Relaxed structures from a DFT study of interstitial C at the coincidence interface of C54 TiSi2(001) with Ru(0001)

They can include metastable forms and reference structures, such as a clean host or a free molecule. Learned potentials proposed many of the starting structures, and made any amorphous part.

A periodic cell (CRu48Si56Ti28), relaxed in r2SCAN with the first 24 atoms held:
133
Lattice="9.5153 0 0 4.7153 8.2648 0 -1.969 -2.0813 23.2306" pbc="T T T"
Ru 2.445 -1.379 18.909
Ru 7.202 -1.379 18.909
Ru 4.803 2.753 18.909
Ru 9.56 2.753 18.909
Ru 0.071 0.02 18.952
Ru 4.828 0.02 18.952
Ru 2.451 1.391 18.99
Ru 7.209 1.391 18.99
Ru 2.429 4.152 18.952
Ru 7.186 4.152 18.952
Ru 4.808 5.523 18.99
Ru 9.566 5.523 18.99
Si -0.658 -1.303 20.881
Si 4.1 -1.303 20.881
Si 1.756 -0.006 20.886
Si 6.514 -0.006 20.886
Si 1.7 2.829 20.881
Si 6.458 2.829 20.881
Si 4.114 4.127 20.886
Si 8.872 4.127 20.886
Ti 4.128 1.396 21.057
Ti 8.885 1.396 21.057
Ti 6.485 5.529 21.057
Ti 11.243 5.529 21.057
Si 0.172 0.069 2.003
Si 4.935 0.065 2.016
Ti 2.59 1.462 2.024
Ti 7.346 1.464 2.022
Si 5.004 2.859 2.023
Si 9.758 2.862 2.02
Si 2.533 4.2 2.018
Si 7.297 4.197 2.011
Ti 4.948 5.595 2.021
Ti 9.708 5.593 2.024
Si 7.366 6.991 2.012
Si 12.116 6.993 2.021
Si 3.808 0.777 4.145
Si 8.568 0.785 4.135
Si 1.355 2.131 4.137
Si 6.113 2.11 4.15
Si 6.158 4.882 4.13
Si 3.713 6.24 4.139
Si 8.468 6.236 4.137
Ti 6.115 7.644 4.122
Ti 3.756 3.505 4.154
Ti 8.515 3.508 4.153
Si 10.918 4.904 4.154
Ti 10.874 7.64 4.152
Si 1.382 0.771 6.243
Si 6.15 6.234 6.22
Ti 8.504 7.627 6.245
Ti 13.237 7.651 6.235
Si 6.191 0.785 6.28
Si 3.726 2.097 6.289
Si 8.484 2.097 6.297
Ti 6.141 3.502 6.271
Ti 10.896 3.504 6.282
Si 3.782 4.901 6.274
Si 8.555 4.906 6.286
Si 10.841 6.227 6.285
Si 2.621 0.169 8.235
Si 4.869 6.754 8.181
Si 7.319 -0.006 8.401
Si 2.586 2.86 8.441
Si 7.362 2.852 8.42
Si 4.911 4.1 8.402
Si 9.666 4.131 8.415
Ti 7.303 5.582 8.439
Si 9.706 6.986 8.412
Ti 4.957 1.419 8.46
Ti 9.73 1.38 8.467
Ti 12.069 5.553 8.452
C 1.36 -0.714 9.466
Ti 4.87 5.587 10.435
Ti 2.469 1.351 10.476
Ti 7.277 1.415 10.49
Ti 9.601 5.573 10.485
Si 4.871 0.075 10.68
Si 4.875 2.75 10.688
Si 9.669 2.767 10.68
Si 2.482 4.194 10.68
Si 7.21 4.197 10.675
Si 12.02 6.885 10.673
Si 0.113 0.144 10.83
Si 7.246 6.802 10.836
Ru 6.433 0.034 12.574
Ru 1.667 2.766 12.608
Ru 6.419 2.765 12.604
Ru 4.035 4.176 12.559
Ru 8.784 4.167 12.573
Ru 11.127 5.537 12.647
Ru 4.028 6.901 12.593
Ru 8.798 6.916 12.642
Ru 1.679 0.069 12.684
Ru 4.003 1.402 12.658
Ru 8.766 1.437 12.706
Ru 6.357 5.526 12.666
Ru 7.184 1.396 14.738
Ru 4.818 2.779 14.745
Ru 2.435 4.163 14.744
Ru 4.787 5.534 14.732
Ru 9.554 5.527 14.73
Ru 11.927 6.905 14.75
Ru 0.066 0.026 14.767
Ru 4.836 0.038 14.763
Ru 2.45 1.419 14.763
Ru 9.58 2.791 14.763
Ru 7.196 4.149 14.757
Ru 7.177 6.898 14.762
Ru -0.716 -1.367 16.817
Ru 4.048 -1.363 16.819
Ru 1.665 0.018 16.818
Ru 6.423 0.015 16.818
Ru 4.027 1.393 16.841
Ru 8.776 1.393 16.842
Ru 1.643 2.779 16.819
Ru 6.401 2.77 16.818
Ru 4.022 4.149 16.813
Ru 8.779 4.153 16.818
Ru 6.375 5.517 16.839
Ru 11.137 5.521 16.841
Si 0.567 -1.994 23.135
Si 5.325 -1.995 23.137
Ti 2.989 -0.61 23.096
Ti 7.747 -0.608 23.093
Si 0.655 0.771 23.128
Si 5.412 0.768 23.125
Si 2.923 2.136 23.137
Si 7.682 2.139 23.136
Ti 5.347 3.522 23.092
Ti 10.105 3.523 23.096
Si 3.012 4.901 23.123
Si 7.768 4.901 23.126

A periodic cell (CRu48Si56Ti28), relaxed in r2SCAN with the first 24 atoms held:
133
Lattice="9.5153 0 0 4.7153 8.2648 0 -1.969 -2.0813 23.2306" pbc="T T T"
Ru 2.445 -1.379 18.909
Ru 7.202 -1.379 18.909
Ru 4.803 2.753 18.909
Ru 9.56 2.753 18.909
Ru 0.071 0.02 18.952
Ru 4.828 0.02 18.952
Ru 2.451 1.391 18.99
Ru 7.209 1.391 18.99
Ru 2.429 4.152 18.952
Ru 7.186 4.152 18.952
Ru 4.808 5.523 18.99
Ru 9.566 5.523 18.99
Si -0.658 -1.303 20.881
Si 4.1 -1.303 20.881
Si 1.756 -0.006 20.886
Si 6.514 -0.006 20.886
Si 1.7 2.829 20.881
Si 6.458 2.829 20.881
Si 4.114 4.127 20.886
Si 8.872 4.127 20.886
Ti 4.128 1.396 21.057
Ti 8.885 1.396 21.057
Ti 6.485 5.529 21.057
Ti 11.243 5.529 21.057
Si 0.158 0.084 2.015
Si 4.916 0.085 2.017
Ti 2.572 1.479 2.028
Ti 7.329 1.479 2.025
Si 4.984 2.877 2.023
Si 9.743 2.876 2.025
Si 2.515 4.218 2.017
Si 7.273 4.217 2.017
Ti 4.93 5.611 2.026
Ti 9.687 5.611 2.03
Si 7.344 7.008 2.024
Si 12.099 7.009 2.021
Si 8.542 0.8 4.142
Si 1.34 2.145 4.149
Si 6.1 2.142 4.147
Si 3.696 6.275 4.141
Ti 6.099 7.669 4.15
Si 3.785 0.798 4.151
Ti 3.739 3.535 4.15
Ti 8.496 3.538 4.153
Si 6.142 4.93 4.151
Si 10.899 4.932 4.153
Si 8.451 6.275 4.152
Ti 10.854 7.668 4.151
Si 1.396 0.808 6.273
Si 6.159 0.813 6.273
Si 3.704 2.127 6.278
Si 8.471 2.124 6.27
Ti 6.106 3.536 6.272
Ti 10.86 3.539 6.275
Si 8.516 4.946 6.281
Si 3.75 4.951 6.269
Si 6.054 6.26 6.281
Si 10.808 6.264 6.281
Ti 8.468 7.674 6.276
Ti 13.223 7.668 6.255
Si 7.276 0.012 8.37
Si 2.521 0.068 8.389
Ti 4.937 1.469 8.439
Ti 9.692 1.452 8.438
Si 7.337 2.834 8.385
Si 2.574 2.899 8.393
Si 4.821 4.155 8.365
Si 9.626 4.168 8.411
Ti 12.014 5.589 8.435
Si 4.892 7.011 8.371
Si 9.679 7.009 8.421
Ti 7.274 5.599 8.49
Ti 7.258 1.388 10.439
Ti 2.505 1.516 10.461
Ti 4.772 5.581 10.461
C 6.858 5.557 10.51
Ti 9.521 5.584 10.501
Si 0.104 0.123 10.691
Si 4.91 0.129 10.674
Si 4.894 2.743 10.691
Si 9.663 2.74 10.685
Si 2.387 4.242 10.672
Si 11.944 6.893 10.671
Si 7.422 7.276 10.742
Si 7.409 3.846 10.761
Ru 4.027 4.148 12.527
Ru 6.45 0.022 12.586
Ru 1.661 0.052 12.62
Ru 6.412 2.725 12.644
Ru 1.676 2.758 12.616
Ru 6.48 5.524 12.615
Ru 4.02 6.898 12.565
Ru 4.019 1.375 12.666
Ru 8.775 1.396 12.67
Ru 8.844 4.14 12.67
Ru 11.125 5.524 12.661
Ru 8.823 6.906 12.687
Ru 2.447 1.391 14.747
Ru 7.203 1.382 14.749
Ru 4.808 2.768 14.748
Ru 7.191 4.146 14.739
Ru 2.451 4.151 14.749
Ru 4.809 5.518 14.687
Ru 7.173 6.893 14.736
Ru 11.951 6.891 14.747
Ru 0.07 0.009 14.753
Ru 4.851 0.024 14.773
Ru 9.59 2.752 14.77
Ru 9.57 5.521 14.767
Ru -0.702 -1.379 16.81
Ru 4.041 -1.368 16.817
Ru 1.664 0.007 16.816
Ru 6.431 0.004 16.821
Ru 4.023 1.388 16.843
Ru 8.782 1.379 16.845
Ru 1.653 2.767 16.822
Ru 6.402 2.766 16.817
Ru 4.033 4.149 16.807
Ru 8.775 4.14 16.816
Ru 6.38 5.515 16.834
Ru 11.147 5.516 16.843
Si 0.563 -1.983 23.137
Si 5.322 -1.982 23.135
Ti 2.986 -0.597 23.097
Ti 7.743 -0.596 23.096
Si 0.652 0.783 23.131
Si 5.409 0.785 23.13
Si 2.921 2.15 23.136
Si 7.678 2.15 23.137
Ti 5.344 3.535 23.096
Ti 10.101 3.535 23.096
Si 3.009 4.915 23.129
Si 7.767 4.915 23.131

A periodic cell (CRu48Si56Ti28), relaxed in r2SCAN with the first 24 atoms held:
133
Lattice="9.5153 0 0 4.7153 8.2648 0 -1.969 -2.0813 23.2306" pbc="T T T"
Ru 2.445 -1.379 18.909
Ru 7.202 -1.379 18.909
Ru 4.803 2.753 18.909
Ru 9.56 2.753 18.909
Ru 0.071 0.02 18.952
Ru 4.828 0.02 18.952
Ru 2.451 1.391 18.99
Ru 7.209 1.391 18.99
Ru 2.429 4.152 18.952
Ru 7.186 4.152 18.952
Ru 4.808 5.523 18.99
Ru 9.566 5.523 18.99
Si -0.658 -1.303 20.881
Si 4.1 -1.303 20.881
Si 1.756 -0.006 20.886
Si 6.514 -0.006 20.886
Si 1.7 2.829 20.881
Si 6.458 2.829 20.881
Si 4.114 4.127 20.886
Si 8.872 4.127 20.886
Ti 4.128 1.396 21.057
Ti 8.885 1.396 21.057
Ti 6.485 5.529 21.057
Ti 11.243 5.529 21.057
Si 0.188 0.12 2.013
Si 4.95 0.12 1.997
Ti 2.602 1.516 2.002
Ti 7.362 1.515 2.024
Si 5.02 2.911 2.015
Si 9.765 2.917 2.005
Si 2.559 4.248 2.001
Si 7.307 4.254 2.01
Ti 4.966 5.646 2.024
Ti 9.727 5.645 2.003
Si 7.379 7.043 2.002
Si 12.14 7.045 2.018
Si 3.827 0.878 4.102
Si 1.392 2.236 4.107
Si 6.142 2.205 4.146
Ti 3.794 3.603 4.141
Ti 8.539 3.589 4.141
Si 6.194 4.983 4.147
Si 10.949 4.965 4.114
Si 8.509 6.31 4.102
Ti 6.149 7.72 4.126
Ti 10.901 7.731 4.128
Si 8.586 0.857 4.152
Si 3.75 6.332 4.153
Ti 3.811 -0.535 6.15
Si 1.385 0.926 6.169
Si 10.934 6.28 6.189
Ti 8.568 -0.532 6.29
Si 6.215 0.871 6.271
Si 3.755 2.187 6.264
Si 8.496 2.199 6.287
Ti 6.164 3.598 6.272
Ti 10.922 3.602 6.27
Si 3.835 5.005 6.284
Si 8.579 5.014 6.266
Si 6.124 6.323 6.276
Si 2.535 0.188 8.172
Si 9.792 7.048 8.21
Si 7.315 0.104 8.427
Ti 4.966 1.49 8.448
Ti 9.764 1.53 8.434
Si 2.646 2.965 8.406
Si 7.384 2.973 8.42
Si 4.96 4.239 8.415
Si 9.691 4.247 8.414
Ti 12.089 5.678 8.447
Si 5.027 7.108 8.43
Ti 7.393 5.744 8.469
C 3.772 -0.48 9.582
Ti 2.566 1.453 10.433
Ti 7.301 1.544 10.497
Ti 4.918 5.677 10.497
Ti 9.638 5.754 10.468
Si 0.136 0.16 10.67
Si 9.72 2.834 10.662
Si 4.912 2.858 10.667
Si 2.475 4.277 10.672
Si 7.266 4.278 10.666
Si 12.069 6.962 10.677
Si 4.945 0.305 10.86
Si 7.264 6.861 10.867
Ru 8.793 4.137 12.543
Ru 1.668 0.021 12.579
Ru 6.457 -0.022 12.605
Ru 1.671 2.734 12.596
Ru 6.402 2.738 12.625
Ru 4.027 4.14 12.566
Ru 4.018 6.877 12.625
Ru 3.993 1.397 12.709
Ru 8.776 1.357 12.659
Ru 6.374 5.46 12.704
Ru 11.121 5.498 12.659
Ru 8.781 6.842 12.717
Ru 2.42 1.373 14.747
Ru 7.196 1.372 14.739
Ru 9.573 2.747 14.741
Ru 4.784 5.505 14.745
Ru 0.068 0 14.767
Ru 4.838 0.005 14.771
Ru 4.819 2.763 14.77
Ru 2.434 4.127 14.751
Ru 7.202 4.113 14.766
Ru 9.563 5.483 14.76
Ru 7.159 6.876 14.768
Ru 11.929 6.866 14.762
Ru -0.714 -1.379 16.824
Ru 4.045 -1.383 16.82
Ru 1.661 0 16.821
Ru 6.425 -0.001 16.821
Ru 4.016 1.38 16.842
Ru 8.78 1.377 16.842
Ru 1.641 2.755 16.817
Ru 6.404 2.75 16.823
Ru 4.017 4.135 16.821
Ru 8.779 4.124 16.819
Ru 6.375 5.501 16.845
Ru 11.141 5.502 16.842
Si 0.583 -1.953 23.124
Si 5.343 -1.95 23.133
Ti 3.007 -0.566 23.089
Ti 7.765 -0.569 23.092
Si 0.673 0.813 23.115
Si 5.428 0.81 23.124
Si 2.943 2.183 23.133
Si 7.699 2.182 23.124
Ti 5.364 3.562 23.088
Ti 10.122 3.567 23.092
Si 3.03 4.943 23.123
Si 7.788 4.947 23.115

A periodic cell (CRu48Si56Ti28), relaxed in r2SCAN with the first 24 atoms held:
133
Lattice="9.5153 0 0 4.7153 8.2648 0 -1.969 -2.0813 23.2306" pbc="T T T"
Ru 2.445 -1.379 18.909
Ru 7.202 -1.379 18.909
Ru 4.803 2.753 18.909
Ru 9.56 2.753 18.909
Ru 0.071 0.02 18.952
Ru 4.828 0.02 18.952
Ru 2.451 1.391 18.99
Ru 7.209 1.391 18.99
Ru 2.429 4.152 18.952
Ru 7.186 4.152 18.952
Ru 4.808 5.523 18.99
Ru 9.566 5.523 18.99
Si -0.658 -1.303 20.881
Si 4.1 -1.303 20.881
Si 1.756 -0.006 20.886
Si 6.514 -0.006 20.886
Si 1.7 2.829 20.881
Si 6.458 2.829 20.881
Si 4.114 4.127 20.886
Si 8.872 4.127 20.886
Ti 4.128 1.396 21.057
Ti 8.885 1.396 21.057
Ti 6.485 5.529 21.057
Ti 11.243 5.529 21.057
Si 0.185 0.108 2.013
Si 4.941 0.11 2.014
Ti 2.598 1.503 2.026
Ti 7.356 1.503 2.021
Si 5.009 2.9 2.017
Si 9.769 2.898 2.021
Si 2.541 4.241 2.015
Si 7.298 4.242 2.013
Ti 4.956 5.635 2.02
Ti 9.713 5.635 2.026
Si 7.369 7.032 2.022
Si 12.127 7.031 2.017
Si 3.82 0.835 4.148
Si 8.577 0.84 4.138
Si 1.376 2.183 4.149
Si 6.136 2.187 4.134
Ti 3.776 3.574 4.146
Ti 8.534 3.58 4.143
Si 6.179 4.976 4.143
Si 10.937 4.971 4.149
Si 3.733 6.31 4.139
Ti 6.133 7.709 4.148
Ti 10.891 7.705 4.142
Si 8.492 6.314 4.151
Ti 8.562 -0.555 6.248
Ti 3.794 -0.553 6.276
Si 1.452 0.85 6.275
Si 6.194 0.858 6.254
Si 3.746 2.172 6.274
Si 8.506 2.175 6.263
Ti 6.149 3.582 6.252
Ti 10.91 3.58 6.274
Si 3.804 4.989 6.269
Si 8.559 4.987 6.277
Si 6.11 6.303 6.278
Si 10.864 6.308 6.279
Si 7.301 0.091 8.313
Si 2.561 0.088 8.405
Ti 4.972 1.501 8.426
Ti 9.734 1.525 8.413
Si 2.623 2.924 8.402
Si 7.378 2.949 8.364
Si 4.929 4.215 8.376
Si 9.685 4.225 8.403
Ti 7.326 5.639 8.444
Ti 12.094 5.638 8.435
Si 4.951 7.049 8.406
Si 9.725 7.056 8.413
Ti 7.291 1.507 10.399
Ti 2.529 1.53 10.497
Ti 4.904 5.592 10.467
Ti 9.61 5.636 10.498
Si 0.25 0.13 10.551
Si 4.836 0.136 10.643
Si 9.66 2.833 10.647
Si 4.925 2.801 10.656
Si 2.484 4.212 10.66
Si 7.245 4.256 10.664
Si 11.977 6.745 10.671
Si 7.269 6.917 10.677
C 8.088 0.022 11.49
Ru 1.666 0.005 12.53
Ru 6.346 0.004 12.554
Ru 1.627 2.752 12.627
Ru 6.411 2.763 12.59
Ru 4.028 4.129 12.569
Ru 8.785 4.139 12.571
Ru 4.036 6.791 12.604
Ru 8.761 6.9 12.623
Ru 4.016 1.363 12.653
Ru 8.808 1.46 12.697
Ru 6.36 5.493 12.666
Ru 11.122 5.472 12.658
Ru 2.432 1.371 14.726
Ru 7.19 1.382 14.742
Ru 4.813 2.751 14.74
Ru 9.545 5.509 14.734
Ru 7.161 6.889 14.744
Ru 0.077 -0.006 14.759
Ru 4.826 0.008 14.765
Ru 9.585 2.777 14.793
Ru 2.434 4.134 14.758
Ru 7.187 4.136 14.752
Ru 4.803 5.496 14.761
Ru 11.929 6.873 14.753
Ru -0.715 -1.38 16.818
Ru 4.041 -1.372 16.816
Ru 1.666 0.002 16.812
Ru 6.418 0 16.81
Ru 4.019 1.378 16.843
Ru 8.779 1.379 16.837
Ru 1.652 2.755 16.822
Ru 6.396 2.76 16.815
Ru 4.022 4.131 16.819
Ru 8.772 4.144 16.824
Ru 6.381 5.509 16.847
Ru 11.132 5.509 16.84
Si 0.578 -1.962 23.136
Si 5.335 -1.963 23.134
Ti 3.001 -0.578 23.094
Ti 7.758 -0.578 23.094
Si 0.665 0.802 23.127
Si 5.424 0.802 23.125
Si 2.936 2.171 23.133
Si 7.694 2.171 23.136
Ti 5.359 3.556 23.095
Ti 10.116 3.554 23.095
Si 3.024 4.936 23.125
Si 7.781 4.935 23.127

A periodic cell (CRu48Si56Ti28), relaxed in r2SCAN with the first 24 atoms held:
133
Lattice="9.5153 0 0 4.7153 8.2648 0 -1.969 -2.0813 23.2306" pbc="T T T"
Ru 2.445 -1.379 18.909
Ru 7.202 -1.379 18.909
Ru 4.803 2.753 18.909
Ru 9.56 2.753 18.909
Ru 0.071 0.02 18.952
Ru 4.828 0.02 18.952
Ru 2.451 1.391 18.99
Ru 7.209 1.391 18.99
Ru 2.429 4.152 18.952
Ru 7.186 4.152 18.952
Ru 4.808 5.523 18.99
Ru 9.566 5.523 18.99
Si -0.658 -1.303 20.881
Si 4.1 -1.303 20.881
Si 1.756 -0.006 20.886
Si 6.514 -0.006 20.886
Si 1.7 2.829 20.881
Si 6.458 2.829 20.881
Si 4.114 4.127 20.886
Si 8.872 4.127 20.886
Ti 4.128 1.396 21.057
Ti 8.885 1.396 21.057
Ti 6.485 5.529 21.057
Ti 11.243 5.529 21.057
Si 0.17 0.073 2.012
Si 4.929 0.073 2.015
Ti 2.586 1.466 2.025
Ti 7.343 1.467 2.022
Si 4.999 2.863 2.019
Si 9.756 2.863 2.022
Si 2.528 4.206 2.014
Si 7.288 4.205 2.013
Ti 4.943 5.599 2.02
Ti 9.7 5.599 2.026
Si 7.357 6.994 2.021
Si 12.112 6.996 2.02
Si 8.557 0.783 4.142
Si 1.353 2.122 4.146
Si 6.109 2.117 4.141
Ti 3.752 3.511 4.143
Ti 8.51 3.516 4.147
Si 6.152 4.909 4.139
Si 10.912 4.911 4.148
Si 3.713 6.254 4.138
Si 8.468 6.257 4.149
Ti 10.869 7.648 4.149
Ti 6.111 7.651 4.142
Si 3.8 0.777 4.151
Si 1.421 0.786 6.275
Si 6.178 0.792 6.276
Si 3.724 2.103 6.277
Si 8.484 2.101 6.279
Ti 6.141 3.51 6.253
Ti 10.892 3.513 6.268
Si 3.774 4.918 6.258
Si 8.542 4.916 6.272
Si 6.088 6.239 6.258
Si 10.834 6.24 6.28
Ti 8.481 7.646 6.278
Ti 13.234 7.649 6.251
Si 4.894 4.113 8.336
Si 4.935 6.979 8.327
Si 2.526 0.016 8.412
Si 7.296 0.016 8.389
Ti 4.946 1.426 8.447
Ti 9.717 1.432 8.441
Si 7.352 2.846 8.406
Si 2.598 2.861 8.398
Si 9.663 4.143 8.394
Ti 7.311 5.548 8.41
Ti 12.061 5.571 8.425
Si 9.703 6.984 8.411
Ti 4.857 5.524 10.371
Ti 7.242 1.427 10.489
Ti 2.521 1.477 10.476
Ti 9.613 5.545 10.491
Si 7.214 4.186 10.649
Si 7.366 6.917 10.571
Si 4.879 0.101 10.687
Si 0.068 0.213 10.654
Si 4.91 2.759 10.669
Si 9.659 2.797 10.67
Si 2.46 4.223 10.661
Si 11.982 6.883 10.657
C 5.67 6.942 11.476
Ru 4.021 4.147 12.549
Ru 6.428 0.011 12.591
Ru 1.706 0.135 12.585
Ru 8.763 1.422 12.65
Ru 1.661 2.777 12.615
Ru 6.421 2.769 12.608
Ru 8.761 4.16 12.584
Ru 11.13 5.539 12.649
Ru 3.959 6.89 12.609
Ru 8.777 6.904 12.578
Ru 4.008 1.407 12.668
Ru 6.391 5.461 12.683
Ru 4.828 0.019 14.749
Ru 7.19 1.395 14.731
Ru 4.814 2.774 14.748
Ru 2.434 4.159 14.746
Ru 4.789 5.519 14.742
Ru 9.549 5.531 14.723
Ru 0.078 0.034 14.758
Ru 2.446 1.411 14.768
Ru 9.572 2.773 14.751
Ru 7.203 4.133 14.783
Ru 7.176 6.911 14.757
Ru 11.917 6.902 14.765
Ru -0.717 -1.364 16.811
Ru 4.048 -1.365 16.813
Ru 1.664 0.018 16.818
Ru 6.419 0.013 16.817
Ru 4.026 1.388 16.847
Ru 8.775 1.39 16.839
Ru 1.642 2.775 16.82
Ru 6.399 2.762 16.823
Ru 4.017 4.142 16.815
Ru 8.784 4.147 16.817
Ru 6.381 5.518 16.836
Ru 11.133 5.518 16.844
Si 0.566 -1.991 23.136
Si 5.324 -1.992 23.136
Ti 2.989 -0.607 23.094
Ti 7.746 -0.606 23.095
Si 0.654 0.774 23.127
Si 5.411 0.773 23.127
Si 2.923 2.14 23.135
Si 7.681 2.141 23.138
Ti 5.346 3.526 23.094
Ti 10.104 3.526 23.095
Si 3.011 4.906 23.125
Si 7.769 4.905 23.128

A periodic cell (CRu48Si56Ti28), relaxed in r2SCAN with the first 24 atoms held:
133
Lattice="9.5153 0 0 4.7153 8.2648 0 -1.969 -2.0813 23.2306" pbc="T T T"
Ru 2.445 -1.379 18.909
Ru 7.202 -1.379 18.909
Ru 4.803 2.753 18.909
Ru 9.56 2.753 18.909
Ru 0.071 0.02 18.952
Ru 4.828 0.02 18.952
Ru 2.451 1.391 18.99
Ru 7.209 1.391 18.99
Ru 2.429 4.152 18.952
Ru 7.186 4.152 18.952
Ru 4.808 5.523 18.99
Ru 9.566 5.523 18.99
Si -0.658 -1.303 20.881
Si 4.1 -1.303 20.881
Si 1.756 -0.006 20.886
Si 6.514 -0.006 20.886
Si 1.7 2.829 20.881
Si 6.458 2.829 20.881
Si 4.114 4.127 20.886
Si 8.872 4.127 20.886
Ti 4.128 1.396 21.057
Ti 8.885 1.396 21.057
Ti 6.485 5.529 21.057
Ti 11.243 5.529 21.057
Si 0.216 0.115 2.024
Si 4.971 0.116 2.021
Ti 2.629 1.511 2.031
Ti 7.386 1.51 2.032
Si 5.043 2.907 2.026
Si 9.798 2.907 2.028
Si 2.572 4.248 2.021
Si 7.327 4.248 2.026
Ti 4.987 5.642 2.034
Ti 9.744 5.643 2.033
Si 7.402 7.04 2.03
Si 12.158 7.039 2.026
Si 8.614 0.847 4.152
Si 3.86 0.851 4.154
Si 1.417 2.197 4.154
Si 6.173 2.198 4.157
Ti 3.813 3.588 4.155
Ti 8.572 3.592 4.16
Si 6.218 4.985 4.164
Si 10.976 4.984 4.155
Si 3.77 6.325 4.157
Si 8.528 6.324 4.163
Ti 6.172 7.716 4.161
Ti 10.929 7.722 4.154
Ti 3.851 -0.536 6.28
Ti 8.61 -0.54 6.277
Si 1.492 0.866 6.269
Si 6.256 0.867 6.277
Si 3.804 2.19 6.286
Si 8.569 2.183 6.278
Ti 6.206 3.592 6.289
Ti 10.96 3.594 6.279
Si 3.86 5 6.278
Si 8.607 5.004 6.303
Si 6.164 6.316 6.312
Si 10.915 6.318 6.284
Si 7.384 0.11 8.389
Si 2.644 0.15 8.382
Ti 5.043 1.546 8.437
Ti 9.8 1.52 8.434
Si 7.469 2.925 8.4
Si 2.68 2.954 8.4
Si 4.987 4.246 8.404
Si 9.747 4.234 8.409
Ti 12.156 5.661 8.448
Si 5.03 7.082 8.413
Si 9.794 7.097 8.398
Ti 7.399 5.649 8.513
Ti 7.324 1.487 10.486
Ti 2.556 1.565 10.485
Ti 4.873 5.668 10.482
Ti 9.8 5.693 10.46
Si 4.905 0.169 10.644
Si 9.725 2.806 10.649
Si 6.983 4.004 10.59
Si 7.197 7.228 10.582
Si 0.117 0.167 10.67
Si 4.856 2.766 10.706
Si 2.53 4.266 10.659
Si 12.112 7 10.656
C 7.909 5.544 11.215
Ru 8.774 4.09 12.49
Ru 1.643 0.028 12.573
Ru 6.412 -0.004 12.55
Ru 1.642 2.749 12.626
Ru 6.381 2.714 12.637
Ru 4.018 4.15 12.584
Ru 6.361 5.488 12.605
Ru 11.155 5.5 12.647
Ru 4.01 6.869 12.633
Ru 8.758 6.917 12.608
Ru 4.014 1.351 12.678
Ru 8.775 1.374 12.673
Ru 2.421 1.378 14.742
Ru 7.183 1.367 14.739
Ru 9.555 2.762 14.744
Ru 7.174 4.134 14.749
Ru 4.783 5.509 14.746
Ru 9.538 5.503 14.724
Ru 7.152 6.877 14.749
Ru 11.921 6.881 14.747
Ru 0.065 -0.002 14.756
Ru 4.826 -0.001 14.758
Ru 4.799 2.747 14.755
Ru 2.425 4.134 14.754
Ru -0.721 -1.376 16.823
Ru 4.039 -1.379 16.809
Ru 1.657 0.001 16.814
Ru 6.416 -0.002 16.816
Ru 4.015 1.373 16.84
Ru 8.777 1.38 16.839
Ru 1.636 2.759 16.819
Ru 6.396 2.753 16.815
Ru 4.015 4.134 16.819
Ru 8.772 4.134 16.807
Ru 6.374 5.507 16.84
Ru 11.131 5.507 16.835
Si 0.591 -1.957 23.143
Si 5.349 -1.956 23.142
Ti 3.014 -0.571 23.099
Ti 7.772 -0.571 23.1
Si 0.678 0.809 23.127
Si 5.436 0.81 23.128
Si 2.948 2.177 23.143
Si 7.707 2.177 23.142
Ti 5.372 3.561 23.1
Ti 10.129 3.561 23.099
Si 3.036 4.941 23.129
Si 7.794 4.941 23.127
